Relaxed structures from a DFT study of interstitial H in amorphous In-Zn oxide (In:Zn = 1:3)

They can include metastable forms and reference structures, such as a clean host or a free molecule. Learned potentials proposed many of the starting structures, and made any amorphous part.

A periodic cell (HIn18O81Zn54, charge +1), relaxed in r2SCAN:
154
Lattice="12.4634 0 0 0 12.4634 0 0 0 12.4634" pbc="T T T"
Zn 7.545 10.856 0.086
O 10.274 3.535 0.225
O 10.136 7.023 0.214
Zn 8.091 7.357 0.165
O 3.254 3.659 0.37
O 7.015 2.69 0.575
Zn 11.073 5.186 0.811
Zn 4.124 1.954 0.892
Zn 3.917 5.396 0.904
In 10.527 9.105 0.916
O 6.139 11.9 0.918
O 0.574 1.942 1.098
Zn 6.945 4.612 1.167
Zn 3.07 8.233 1.219
O 4.937 8.86 1.21
Zn 0.764 10.422 1.219
Zn 10.018 12.11 1.245
Zn 1.53 3.731 1.308
O 0.066 8.423 1.328
Zn 8.924 2.744 1.379
In 4.301 11.031 1.362
O 3.031 0.349 1.496
O 8.925 10.421 1.452
O 2.392 6.476 1.609
Zn 6.596 1.064 1.909
O 2.467 9.951 1.887
O 8.738 0.947 1.967
O 11.578 11.076 1.974
O 5.485 5.532 2.069
O 7.763 7.435 2.102
O 8.464 4.32 2.479
O 4.977 2.118 2.579
O 11.369 5.747 2.658
In 5.777 7.616 2.804
In 9.299 6.271 2.907
O 10.17 8.316 2.929
Zn 0.307 1.649 3.019
Zn 5.076 3.938 3.135
O 1.295 3.387 3.251
Zn 3.109 0.572 3.539
In 12.148 7.792 3.47
In 8.553 9.508 3.467
Zn 2.87 6.463 3.632
O 4.094 11.318 3.604
O 6.512 9.481 3.678
O 11.025 1.081 3.878
Zn 0.172 4.804 3.916
O 6.744 0.54 3.991
In 8.837 0.654 4.02
O 3.852 8.165 3.956
In 11.691 11.46 4.047
In 2.63 9.885 4.096
O 1.182 0.277 4.175
O 3.716 4.85 4.244
O 0.49 9.64 4.242
Zn 5.902 11.299 4.268
Zn 8.051 3.925 4.421
O 1.117 6.502 4.412
O 9.353 11.168 4.581
Zn 2.651 3.299 4.753
O 6.197 3.733 4.783
O 8.824 5.674 4.873
O 6.061 6.919 4.902
Zn 5.623 1.851 4.955
O 3.637 1.578 5.203
O 8.846 2.327 5.316
O 11.601 4.034 5.402
O 11.322 7.339 5.417
Zn 5.46 8.763 5.401
Zn 10.799 2.264 5.46
Zn 5.175 5.28 5.502
Zn 10.534 5.569 5.749
Zn 7.745 6.991 5.848
O 8.687 8.704 5.804
Zn 0.774 0.563 6.079
O 6.186 10.641 6.08
O 11.901 11.527 6.16
Zn 0.615 6.985 6.292
Zn 0.401 9.871 6.301
O 2.387 9.993 6.284
O 1.929 3.672 6.457
In 8.227 10.633 6.633
O 5.859 1.766 6.976
Zn 7.9 1.878 7.008
Zn 0.137 3.475 7.027
O 11.809 1.662 7.083
In 10.28 8.21 7.217
O 4.813 8.543 7.278
In 3.782 1.189 7.368
O 4.749 5.15 7.44
Zn 2.92 8.44 7.43
O 12.338 8.531 7.547
O 8.584 0.141 7.573
O 10.377 6.071 7.601
Zn 10.67 12.13 7.612
O 7.418 6.646 7.744
O 1.964 6.766 7.704
O 1.747 0.456 7.783
O 9.953 10.262 7.885
Zn 5.379 10.394 7.85
Zn 5.454 6.851 7.984
Zn 2.38 11.088 8.038
O 7.875 3.509 8.144
In 2.662 4.72 8.054
In 5.771 3.429 8.329
Zn 8.699 5.282 8.37
O 4.189 11.79 8.476
O 3.712 2.826 8.671
O 7.2 10.164 8.665
O 0.444 4.232 8.796
Zn 0.272 1.268 8.975
Zn 11.526 5.475 9.075
Zn 7.434 8.178 9.082
O 2.127 9.492 9.115
Zn 0.778 8.064 9.177
Zn 7.375 12.178 9.183
O 9.361 8.091 9.374
O 11.236 0.038 9.476
H 8.453 2.763 9.484
O 5.803 7.423 9.867
In 9.372 10.08 9.943
O 6.145 0.903 9.97
O 9.834 5.281 10.033
O 2.727 4.896 10.199
O 8.668 2.447 10.42
O 5.702 3.837 10.422
O 12.313 6.956 10.425
Zn 4.628 12.29 10.468
Zn 9.681 0.781 10.579
Zn 3.797 3.183 10.708
Zn 0.977 4.021 10.691
Zn 10.297 7.103 10.732
O 0.641 2.047 10.78
Zn 3.18 6.575 10.843
O 8.449 11.701 10.839
Zn 6.051 5.672 10.9
Zn 2.439 9.989 10.965
Zn 11.793 11.508 11.133
Zn 6.717 2.213 11.216
Zn 8.989 4.224 11.34
O 3.673 1.314 11.429
O 10.872 9.814 11.411
O 4.273 10.537 11.451
In 5.394 8.659 11.603
O 2.348 8.107 11.674
O 7.471 8.991 11.719
O 1.156 11.271 11.837
O 7.645 5.525 12.029
O 4.696 6.571 12.004
O 10.798 0.467 12.155
In 1.788 0.799 12.246
Zn 11.626 2.215 12.237
O 0.434 4.867 12.454
In 0.724 6.969 12.452

A periodic cell (HIn18O81Zn54, charge +1), relaxed in HSE06:
154
Lattice="12.4634 0 0 0 12.4634 0 0 0 12.4634" pbc="T T T"
Zn 7.543 10.823 0.083
O 10.277 3.533 0.229
O 10.13 7.034 0.208
Zn 8.084 7.339 0.174
O 3.251 3.661 0.387
O 7.031 2.685 0.562
Zn 11.068 5.187 0.821
Zn 4.116 1.968 0.913
Zn 3.921 5.4 0.912
In 10.53 9.091 0.91
O 6.141 11.867 0.938
O 0.592 1.939 1.1
Zn 6.961 4.61 1.168
Zn 3.064 8.232 1.216
O 4.929 8.844 1.219
Zn 0.762 10.42 1.228
Zn 1.526 3.742 1.312
O 0.056 8.412 1.328
Zn 10.023 12.107 1.253
Zn 8.921 2.741 1.382
O 8.944 10.406 1.438
In 4.301 11.021 1.372
O 3.05 0.345 1.496
O 2.393 6.477 1.606
Zn 6.607 1.048 1.906
O 2.469 9.95 1.891
O 8.747 0.945 1.987
O 11.585 11.085 1.99
O 5.494 5.532 2.068
O 7.762 7.401 2.105
O 8.469 4.317 2.49
O 5.01 2.126 2.578
O 11.342 5.754 2.666
In 5.792 7.616 2.806
In 9.287 6.269 2.926
O 10.158 8.316 2.925
Zn 0.305 1.662 3.024
Zn 5.089 3.946 3.144
O 1.277 3.402 3.257
In 12.127 7.799 3.476
In 8.569 9.528 3.455
Zn 3.104 0.546 3.557
Zn 2.86 6.462 3.626
O 4.087 11.296 3.612
O 6.542 9.474 3.653
O 11.024 1.082 3.884
Zn 0.154 4.817 3.928
O 6.75 0.53 4.003
In 8.835 0.649 4.029
O 3.855 8.166 3.959
In 11.703 11.477 4.045
In 2.627 9.866 4.092
O 1.177 0.286 4.175
O 3.717 4.855 4.237
O 0.491 9.642 4.226
Zn 5.911 11.283 4.252
Zn 8.048 3.923 4.428
O 1.106 6.523 4.398
O 9.351 11.171 4.57
Zn 2.646 3.313 4.761
O 6.195 3.738 4.797
Zn 5.619 1.852 4.946
O 8.812 5.679 4.879
O 6.063 6.93 4.902
O 3.627 1.584 5.214
O 8.841 2.314 5.316
O 11.581 4.046 5.41
O 11.321 7.34 5.414
Zn 5.441 8.757 5.395
Zn 10.794 2.272 5.459
Zn 5.168 5.292 5.496
Zn 10.518 5.581 5.755
O 8.701 8.709 5.821
Zn 7.744 7.006 5.856
Zn 0.771 0.561 6.085
O 6.194 10.613 6.059
O 11.898 11.53 6.147
Zn 0.617 6.981 6.285
Zn 0.391 9.871 6.282
O 2.374 9.992 6.274
O 1.905 3.759 6.44
In 8.22 10.619 6.641
O 5.855 1.774 6.978
Zn 7.894 1.87 7.014
Zn 0.133 3.485 7.028
O 11.817 1.671 7.079
In 10.28 8.211 7.212
O 4.792 8.54 7.275
In 3.798 1.185 7.369
O 4.746 5.167 7.44
Zn 2.903 8.452 7.441
O 12.328 8.534 7.531
O 8.582 0.125 7.562
O 10.372 6.09 7.604
Zn 10.665 12.132 7.604
O 1.956 6.773 7.712
O 1.762 0.467 7.777
O 7.423 6.67 7.757
Zn 5.376 10.386 7.826
O 9.96 10.259 7.875
Zn 5.466 6.868 7.989
Zn 2.391 11.095 8.024
O 7.864 3.515 8.139
In 2.661 4.733 8.051
In 5.767 3.453 8.297
Zn 8.693 5.291 8.369
O 4.196 11.794 8.459
O 3.718 2.835 8.634
O 7.191 10.164 8.642
O 0.427 4.23 8.803
Zn 0.275 1.263 8.978
Zn 11.519 5.481 9.074
Zn 7.436 8.203 9.12
O 2.106 9.514 9.117
Zn 0.763 8.077 9.165
Zn 7.38 12.138 9.191
O 9.366 8.116 9.391
O 11.242 0.025 9.474
H 8.46 2.759 9.476
O 5.795 7.426 9.876
In 9.457 10.095 9.926
O 6.163 0.855 10.004
O 9.829 5.285 10.029
O 2.726 4.881 10.186
O 8.679 2.442 10.401
O 5.702 3.831 10.39
O 12.31 6.966 10.425
Zn 4.627 12.279 10.478
Zn 9.68 0.767 10.576
Zn 3.807 3.166 10.678
Zn 0.976 4.018 10.69
Zn 10.297 7.098 10.729
O 0.648 2.041 10.789
Zn 3.18 6.558 10.842
O 8.48 11.662 10.824
Zn 6.052 5.664 10.9
Zn 2.434 9.982 10.97
Zn 6.727 2.22 11.194
Zn 11.809 11.53 11.158
Zn 9.003 4.215 11.334
O 3.667 1.316 11.425
O 10.903 9.824 11.424
O 4.27 10.513 11.456
In 5.378 8.641 11.617
O 2.336 8.09 11.666
O 7.433 8.964 11.739
O 1.17 11.29 11.853
O 7.644 5.51 12.02
O 4.691 6.561 11.997
O 10.789 0.476 12.158
In 1.804 0.807 12.257
Zn 11.636 2.209 12.252
In 0.716 6.978 12.445
O 0.427 4.889 12.456

A periodic cell (In18O81Zn54), relaxed in r2SCAN:
153
Lattice="12.4634 0 0 0 12.4634 0 0 0 12.4634" pbc="T T T"
O 10.477 3.399 0.009
O 10.47 6.973 0.196
O 3.302 3.683 0.353
Zn 7.685 7.771 0.408
Zn 4.314 2.058 0.817
Zn 7.23 4.802 0.809
Zn 10.993 5.022 0.91
Zn 4.072 5.374 0.944
O 6.169 11.844 0.948
In 10.564 9.104 0.972
O 0.688 1.959 1.099
Zn 9.028 2.769 1.225
Zn 2.842 8.178 1.225
O 4.817 8.788 1.207
Zn 9.973 12.118 1.213
Zn 1.574 3.9 1.281
Zn 0.75 10.455 1.251
O 0.139 8.454 1.377
O 8.913 10.395 1.379
In 4.316 10.987 1.378
O 3.267 0.496 1.56
O 2.589 6.373 1.745
O 5.761 2.547 1.898
O 8.848 4.59 1.92
O 5.764 5.598 1.92
O 2.46 9.982 1.908
Zn 6.71 0.901 1.964
O 8.751 1.03 1.976
O 11.545 11.11 1.963
O 7.814 7.599 2.274
O 11.435 5.74 2.711
In 5.721 7.635 2.8
Zn 0.337 1.707 3.008
In 9.341 6.276 2.983
O 10.216 8.334 2.956
Zn 5.494 4.019 3.07
O 1.348 3.418 3.231
In 12.212 7.75 3.428
In 8.53 9.514 3.444
Zn 3.064 0.53 3.584
O 6.466 9.541 3.647
O 4.086 11.314 3.619
Zn 2.955 6.415 3.661
O 11.043 1.127 3.864
O 6.734 0.601 3.995
Zn 0.228 4.806 3.951
O 3.859 8.18 4.045
In 11.634 11.476 4.028
In 8.847 0.759 4.085
O 3.897 4.775 4.061
In 2.623 9.874 4.092
O 1.166 0.285 4.166
O 0.476 9.655 4.215
Zn 5.899 11.345 4.264
O 1.2 6.513 4.429
O 9.356 11.222 4.5
Zn 2.747 3.342 4.707
O 6.256 3.724 4.851
O 8.798 5.623 4.928
O 6.077 6.941 4.859
O 3.717 1.614 5.135
Zn 5.743 1.853 5.137
O 11.338 7.256 5.348
Zn 5.442 8.816 5.345
O 11.617 4.014 5.403
Zn 5.161 5.32 5.437
Zn 10.885 2.222 5.51
Zn 8.031 3.921 5.509
O 8.947 2.186 5.622
O 8.711 8.75 5.682
Zn 10.55 5.517 5.775
Zn 7.738 7.051 5.822
Zn 0.782 0.561 6.066
O 6.204 10.714 6.055
O 11.878 11.537 6.144
Zn 0.43 9.908 6.239
O 1.927 3.892 6.338
Zn 0.668 6.972 6.252
O 2.396 10.057 6.269
In 8.216 10.602 6.655
Zn 0.19 3.522 7.034
In 10.336 8.186 7.044
O 5.868 1.702 7.096
O 11.928 1.692 7.119
O 4.803 8.619 7.191
O 4.701 5.259 7.347
In 3.824 1.168 7.394
Zn 2.932 8.483 7.367
O 12.384 8.53 7.422
O 7.778 3.84 7.54
O 8.725 -0.001 7.638
O 10.32 6.149 7.591
O 1.807 0.46 7.727
Zn 8.355 1.918 7.676
O 2.009 6.819 7.678
O 7.393 6.825 7.72
Zn 10.709 11.965 7.656
Zn 5.359 10.442 7.805
Zn 5.433 6.945 7.93
O 9.971 10.067 7.926
In 2.634 4.777 8.049
In 5.744 3.548 8.112
Zn 2.375 11.097 8.06
Zn 8.609 5.436 8.347
O 4.176 11.783 8.514
O 3.699 2.888 8.58
O 7.149 10.155 8.575
O 0.366 4.301 8.784
Zn 0.337 1.254 8.957
Zn 11.42 5.588 9.132
Zn 0.841 8.058 9.056
O 2.126 9.521 9.126
Zn 7.366 8.304 9.206
Zn 7.493 11.985 9.262
O 11.426 12.335 9.446
O 8.762 2.059 9.705
O 9.195 7.939 9.687
O 5.668 7.523 9.788
O 9.688 5.062 9.944
In 9.709 9.864 10.028
O 6.244 0.633 10.107
O 5.764 3.905 10.202
O 2.695 4.847 10.181
O 12.357 6.925 10.178
Zn 9.776 0.64 10.444
Zn 4.612 12.226 10.497
Zn 3.838 3.222 10.628
O 0.756 2.021 10.736
Zn 0.901 4.056 10.678
Zn 6.865 2.222 10.827
Zn 6.002 5.755 10.769
O 8.663 11.473 10.815
Zn 9.212 3.539 10.936
Zn 2.884 6.483 11.023
Zn 2.334 9.956 11.007
Zn 9.399 6.611 11.072
Zn 11.923 11.524 11.193
O 3.771 1.359 11.375
O 11.178 9.745 11.504
O 4.156 10.543 11.517
In 5.155 8.62 11.557
O 2.131 8.088 11.743
O 7.179 9.144 11.691
O 7.594 6.146 11.849
O 4.583 6.53 11.898
O 1.252 11.357 11.938
O 10.796 0.42 12.11
Zn 11.787 2.083 12.18
O 7.708 3.164 12.229
In 0.192 7.109 12.203
In 1.957 0.874 12.294
O 0.454 4.969 12.426
Zn 7.536 10.914 12.43

A periodic cell (In18O81Zn54), relaxed in HSE06:
153
Lattice="12.4634 0 0 0 12.4634 0 0 0 12.4634" pbc="T T T"
O 10.487 3.398 0.004
O 10.472 6.981 0.194
O 3.31 3.688 0.363
Zn 7.668 7.763 0.417
Zn 4.296 2.058 0.835
Zn 7.25 4.803 0.817
Zn 10.987 5.028 0.911
Zn 4.087 5.379 0.957
In 10.572 9.1 0.974
O 6.166 11.825 0.979
O 0.705 1.958 1.094
Zn 9.032 2.768 1.213
Zn 2.853 8.17 1.213
O 4.824 8.779 1.215
Zn 9.982 12.116 1.223
Zn 1.58 3.912 1.276
Zn 0.756 10.446 1.253
O 0.13 8.446 1.371
O 8.932 10.382 1.369
In 4.314 10.979 1.38
O 3.264 0.479 1.554
O 2.599 6.37 1.744
O 5.748 2.527 1.919
O 8.871 4.596 1.919
O 5.776 5.601 1.933
O 2.469 9.974 1.905
Zn 6.715 0.892 1.983
O 8.759 1.034 1.992
O 11.557 11.115 1.97
O 7.82 7.591 2.281
O 11.421 5.751 2.717
In 5.736 7.641 2.809
O 10.212 8.333 2.95
Zn 0.345 1.714 3.006
In 9.338 6.276 2.985
Zn 5.502 4.018 3.074
O 1.337 3.431 3.233
In 12.203 7.755 3.42
In 8.546 9.524 3.435
Zn 3.064 0.508 3.596
O 6.494 9.537 3.639
O 4.086 11.297 3.62
Zn 2.951 6.411 3.655
O 11.049 1.134 3.869
O 6.75 0.59 4.016
Zn 0.214 4.816 3.952
O 3.868 8.18 4.04
In 11.637 11.489 4.021
In 8.857 0.752 4.09
O 3.901 4.778 4.067
In 2.63 9.857 4.079
O 1.164 0.29 4.164
O 0.488 9.657 4.191
Zn 5.909 11.331 4.255
O 1.193 6.53 4.413
O 9.384 11.224 4.453
Zn 2.742 3.353 4.714
O 6.256 3.722 4.857
O 8.794 5.625 4.923
O 6.081 6.952 4.865
O 3.715 1.616 5.141
Zn 5.745 1.849 5.144
O 11.341 7.263 5.335
Zn 5.433 8.811 5.347
O 11.609 4.035 5.416
Zn 5.167 5.324 5.434
Zn 10.886 2.239 5.506
Zn 8.028 3.914 5.513
O 8.949 2.177 5.619
O 8.722 8.767 5.69
Zn 10.539 5.537 5.777
Zn 7.746 7.061 5.823
O 6.208 10.69 6.046
Zn 0.772 0.56 6.067
O 11.871 11.534 6.134
Zn 0.679 6.975 6.238
Zn 0.443 9.917 6.205
O 1.926 3.918 6.345
O 2.402 10.059 6.252
In 8.194 10.576 6.691
Zn 0.191 3.536 7.039
In 10.357 8.203 7.006
O 5.855 1.715 7.106
O 11.94 1.708 7.109
O 4.787 8.617 7.195
O 4.703 5.264 7.348
In 3.818 1.184 7.391
Zn 2.92 8.497 7.378
O 12.392 8.54 7.388
O 7.773 3.84 7.543
O 10.312 6.189 7.588
O 8.719 12.436 7.632
O 1.816 0.467 7.717
Zn 8.357 1.908 7.676
O 2.007 6.823 7.677
O 7.39 6.838 7.721
Zn 10.703 11.928 7.658
Zn 5.345 10.441 7.791
Zn 5.436 6.954 7.931
O 9.962 10.038 7.948
In 2.638 4.79 8.046
Zn 2.391 11.106 8.043
In 5.74 3.56 8.1
Zn 8.609 5.446 8.337
O 4.182 11.802 8.5
O 3.701 2.9 8.561
O 7.126 10.152 8.576
O 0.348 4.323 8.784
Zn 0.333 1.245 8.951
Zn 0.823 8.074 9.036
Zn 11.408 5.613 9.131
O 2.109 9.54 9.121
Zn 7.351 8.306 9.223
Zn 7.494 11.964 9.281
O 11.429 12.322 9.438
O 8.769 2.044 9.704
O 9.158 7.947 9.744
O 5.651 7.522 9.797
O 9.68 5.061 9.937
In 9.728 9.842 10.044
O 6.261 0.605 10.154
O 5.765 3.902 10.184
O 2.691 4.84 10.168
O 12.338 6.959 10.174
Zn 9.777 0.612 10.437
Zn 4.607 12.229 10.496
Zn 3.838 3.214 10.609
O 0.752 2.017 10.734
Zn 0.898 4.051 10.666
Zn 6.875 2.229 10.81
Zn 5.996 5.755 10.774
O 8.676 11.443 10.812
Zn 9.225 3.528 10.929
Zn 2.882 6.465 11.036
Zn 2.33 9.949 11.008
Zn 9.387 6.591 11.084
Zn 11.923 11.531 11.202
O 3.754 1.359 11.373
O 11.183 9.751 11.514
O 4.153 10.525 11.516
In 5.146 8.614 11.566
O 2.118 8.076 11.738
O 7.148 9.138 11.715
O 7.583 6.143 11.858
O 4.578 6.534 11.901
O 1.254 11.366 11.939
O 10.791 0.422 12.11
Zn 11.794 2.075 12.19
O 7.714 3.163 12.226
In 0.179 7.115 12.19
In 1.959 0.87 12.295
O 0.452 4.987 12.417
Zn 7.531 10.899 12.443

A periodic cell (HIn18O81Zn54, charge +1), relaxed in r2SCAN:
154
Lattice="12.4634 0 0 0 12.4634 0 0 0 12.4634" pbc="T T T"
O 10.542 3.383 0.154
Zn 7.625 10.865 0.179
O 3.33 3.657 0.292
O 10.08 6.894 0.342
Zn 7.977 7.471 0.451
Zn 4.342 2.019 0.807
Zn 11.101 5.122 0.793
Zn 4.043 5.415 0.768
Zn 7.141 4.476 0.933
In 10.559 8.976 0.914
O 6.219 11.911 0.939
O 0.737 1.811 1.069
Zn 1.58 3.682 1.194
Zn 3.101 8.272 1.16
O 5.012 8.832 1.229
Zn 0.792 10.354 1.192
O 0.138 8.346 1.272
Zn 10.063 12.04 1.251
Zn 9.14 2.716 1.358
In 4.395 11.023 1.384
O 3.283 0.463 1.498
O 2.527 6.467 1.507
O 8.97 10.347 1.515
O 5.801 2.627 1.849
O 5.676 5.571 1.877
O 2.525 9.988 1.886
Zn 6.797 0.969 1.95
O 8.83 0.95 2.03
O 11.627 11.01 1.97
O 8.586 4.352 2.23
O 7.817 7.552 2.358
O 11.372 5.69 2.659
In 5.774 7.554 2.802
Zn 0.319 1.563 2.971
In 9.291 6.141 2.991
O 10.225 8.256 2.957
O 1.246 3.366 3.134
Zn 5.472 4.066 3.104
In 12.19 7.718 3.405
Zn 3.002 0.459 3.472
Zn 2.887 6.439 3.482
In 8.566 9.431 3.526
O 4.145 11.309 3.632
Zn 0.14 4.765 3.847
O 11.082 1.04 3.901
O 3.873 8.121 3.91
O 6.491 9.514 3.901
O 6.747 0.594 3.964
O 3.868 4.877 4.047
In 11.633 11.343 4.043
In 8.872 0.654 4.14
In 2.665 9.859 4.064
O 1.16 0.16 4.172
O 0.53 9.562 4.23
O 1.174 6.432 4.34
Zn 5.913 11.332 4.433
Zn 2.65 3.467 4.477
O 9.431 11.133 4.516
O 3.627 1.753 4.791
Zn 5.632 1.84 4.935
O 6.196 3.706 4.894
O 6.13 6.821 4.851
O 8.829 5.536 5.008
Zn 5.395 8.637 5.295
O 11.726 4 5.427
O 11.361 7.227 5.372
Zn 10.962 2.206 5.482
Zn 8.011 3.813 5.473
Zn 5.103 5.316 5.51
O 9.026 2.135 5.643
Zn 10.593 5.478 5.799
O 8.666 8.66 5.802
Zn 7.727 6.924 5.944
Zn 0.68 0.437 6.066
Zn 0.684 6.972 6.207
O 2.483 9.994 6.234
O 11.874 11.398 6.199
Zn 0.523 9.821 6.266
O 6.311 11.211 6.324
O 2.136 3.603 6.396
O 5.377 1.714 6.914
In 8.167 10.46 6.852
In 3.225 1.845 6.956
O 12.013 1.716 7.124
Zn 0.263 3.537 7.052
In 10.353 8.116 7.104
O 4.924 8.482 7.09
O 4.785 5.263 7.444
Zn 3.029 8.461 7.425
O 2.064 6.803 7.542
O 12.39 8.485 7.47
O 7.764 3.616 7.567
O 10.406 6.052 7.644
O 1.871 0.421 7.666
Zn 8.694 1.867 7.724
Zn 5.648 12.433 7.654
O 8.82 12.395 7.703
Zn 10.744 11.66 7.787
O 7.486 6.583 7.873
Zn 2.605 11.11 7.939
In 5.722 3.447 8.129
In 2.685 4.879 8.1
Zn 5.638 6.943 8.147
O 9.879 9.9 8.103
Zn 8.744 5.143 8.337
Zn 5.383 9.71 8.571
O 3.631 2.979 8.67
O 0.535 4.395 8.737
O 4.368 11.391 8.697
O 7.243 10.133 8.841
Zn 0.336 1.198 8.963
H 8.372 7.367 9.019
O 2.132 9.545 9.053
Zn 11.559 5.65 9.204
Zn 0.777 8.161 9.16
Zn 7.64 12.035 9.335
O 11.51 12.271 9.457
O 6.175 0.76 9.639
O 9.131 7.629 9.616
O 8.899 1.958 9.748
O 4.857 8.035 9.651
O 9.872 4.847 9.945
O 5.793 3.706 10.224
O 2.804 5.056 10.235
In 9.005 9.62 10.157
O 0.025 6.936 10.357
Zn 9.888 0.514 10.519
Zn 3.431 6.845 10.526
Zn 4.691 12.241 10.515
Zn 1.059 4.079 10.638
O 0.797 2.049 10.708
Zn 6.984 2.104 10.74
Zn 3.803 3.235 10.671
Zn 2.536 9.991 10.908
Zn 9.309 3.412 11.048
Zn 6.137 5.366 11.008
O 8.553 11.55 10.974
Zn 9.457 6.364 11.056
Zn 11.833 11.238 11.129
O 3.807 1.316 11.37
O 10.767 9.663 11.406
In 5.427 8.656 11.607
O 4.313 10.582 11.586
O 2.465 8.157 11.674
O 4.879 6.529 11.823
O 7.482 9.008 11.801
O 1.232 11.229 11.841
O 7.697 5.83 11.926
O 10.923 0.316 12.146
In 1.959 0.734 12.205
Zn 11.816 2.034 12.167
O 7.784 2.919 12.252
In 0.847 6.938 12.319
O 0.497 4.856 12.421

A periodic cell (HIn18O81Zn54, charge +1), relaxed in r2SCAN:
154
Lattice="12.4634 0 0 0 12.4634 0 0 0 12.4634" pbc="T T T"
O 10.528 3.413 0.205
Zn 7.602 10.895 0.182
O 3.319 3.681 0.316
O 10.033 6.878 0.429
Zn 7.885 7.516 0.443
Zn 4.327 2.023 0.79
Zn 11.165 5.143 0.777
Zn 4.021 5.451 0.769
In 10.539 8.992 0.921
O 6.19 11.946 0.932
O 0.72 1.831 1.086
Zn 7.081 4.386 1.054
Zn 1.576 3.691 1.216
Zn 3.09 8.299 1.191
O 4.998 8.856 1.246
Zn 0.771 10.368 1.207
O 0.122 8.359 1.274
Zn 10.045 12.042 1.265
Zn 9.143 2.713 1.379
In 4.374 11.049 1.4
O 3.266 0.491 1.514
O 2.513 6.493 1.528
O 8.94 10.358 1.521
O 5.79 2.672 1.818
O 5.634 5.578 1.916
O 2.505 10.013 1.903
O 8.809 0.947 2.037
Zn 6.774 0.989 1.958
O 11.605 11.014 1.987
O 7.79 7.583 2.352
O 8.506 4.234 2.504
O 11.382 5.701 2.647
In 5.75 7.564 2.822
In 9.323 6.214 2.879
Zn 0.3 1.581 2.991
O 10.223 8.294 2.964
Zn 5.288 4.046 3.097
O 1.221 3.385 3.152
In 12.188 7.745 3.419
Zn 2.996 0.495 3.495
Zn 2.872 6.464 3.513
In 8.543 9.445 3.541
O 4.124 11.335 3.643
O 11.07 1.049 3.92
Zn 0.119 4.787 3.877
O 3.851 8.148 3.921
O 6.468 9.535 3.913
O 6.716 0.615 3.959
In 8.848 0.65 4.143
O 3.818 4.898 4.116
In 2.649 9.89 4.084
In 11.62 11.362 4.059
O 1.153 0.184 4.189
O 0.517 9.586 4.246
O 1.155 6.451 4.355
Zn 5.889 11.355 4.444
Zn 2.6 3.479 4.52
O 9.41 11.144 4.537
Zn 8.118 3.854 4.558
O 3.626 1.788 4.81
O 6.216 3.727 4.808
O 8.853 5.646 4.894
O 6.11 6.839 4.863
Zn 5.655 1.876 4.984
Zn 5.381 8.652 5.308
O 11.69 4.032 5.447
O 11.356 7.252 5.383
Zn 10.89 2.248 5.49
O 8.943 2.277 5.477
Zn 5.157 5.292 5.53
Zn 10.541 5.507 5.802
O 8.641 8.688 5.799
Zn 7.728 6.916 5.931
Zn 0.643 0.474 6.073
Zn 0.663 6.991 6.229
O 11.856 11.416 6.212
Zn 0.507 9.842 6.288
O 2.464 10.019 6.253
O 6.294 11.255 6.331
O 2.09 3.606 6.429
In 8.148 10.495 6.845
O 5.355 1.743 6.939
In 3.21 1.864 6.977
O 11.952 1.734 7.125
Zn 0.212 3.554 7.079
In 10.328 8.148 7.09
O 4.909 8.512 7.101
Zn 3.016 8.487 7.447
O 4.776 5.275 7.459
O 12.359 8.511 7.491
O 2.046 6.83 7.557
O 8.812 0.01 7.653
O 1.835 0.452 7.679
Zn 8.597 1.926 7.671
O 10.365 6.085 7.655
Zn 5.633 12.46 7.679
O 7.72 3.599 7.78
Zn 10.718 11.7 7.789
O 7.488 6.624 7.864
Zn 2.578 11.141 7.954
In 2.668 4.901 8.104
Zn 5.637 6.965 8.141
O 9.846 9.929 8.106
In 5.704 3.464 8.193
Zn 8.715 5.143 8.334
Zn 5.376 9.741 8.575
O 3.608 3.002 8.694
O 0.5 4.436 8.746
O 4.342 11.416 8.708
O 7.228 10.198 8.837
Zn 0.305 1.213 8.972
H 8.357 7.363 9.053
O 2.107 9.57 9.065
Zn 11.52 5.692 9.225
Zn 0.752 8.185 9.175
Zn 7.664 12.104 9.332
O 11.495 12.274 9.469
O 6.16 0.782 9.656
O 9.073 7.627 9.701
O 4.843 8.062 9.651
O 8.883 1.941 9.803
O 9.857 4.875 9.986
O 2.78 5.083 10.243
In 8.968 9.637 10.156
O 5.746 3.703 10.312
O 0.009 6.964 10.382
Zn 3.438 6.858 10.518
Zn 4.68 12.266 10.526
Zn 9.892 0.524 10.553
Zn 1.035 4.097 10.63
O 0.759 2.071 10.718
Zn 3.77 3.26 10.697
Zn 6.993 2.13 10.759
Zn 2.513 10.013 10.916
O 8.541 11.563 10.98
Zn 9.312 3.411 11.058
Zn 6.144 5.34 11.105
Zn 9.4 6.347 11.13
Zn 11.813 11.234 11.135
O 3.767 1.329 11.378
O 10.736 9.666 11.413
In 5.375 8.693 11.612
O 4.283 10.615 11.602
O 2.484 8.179 11.687
O 4.878 6.554 11.832
O 7.432 9.042 11.8
O 1.208 11.239 11.856
O 7.682 5.785 12.073
O 10.928 0.32 12.173
In 1.928 0.744 12.22
Zn 11.795 2.051 12.188
O 7.799 2.927 12.301
In 0.868 6.962 12.325
O 0.515 4.874 12.422
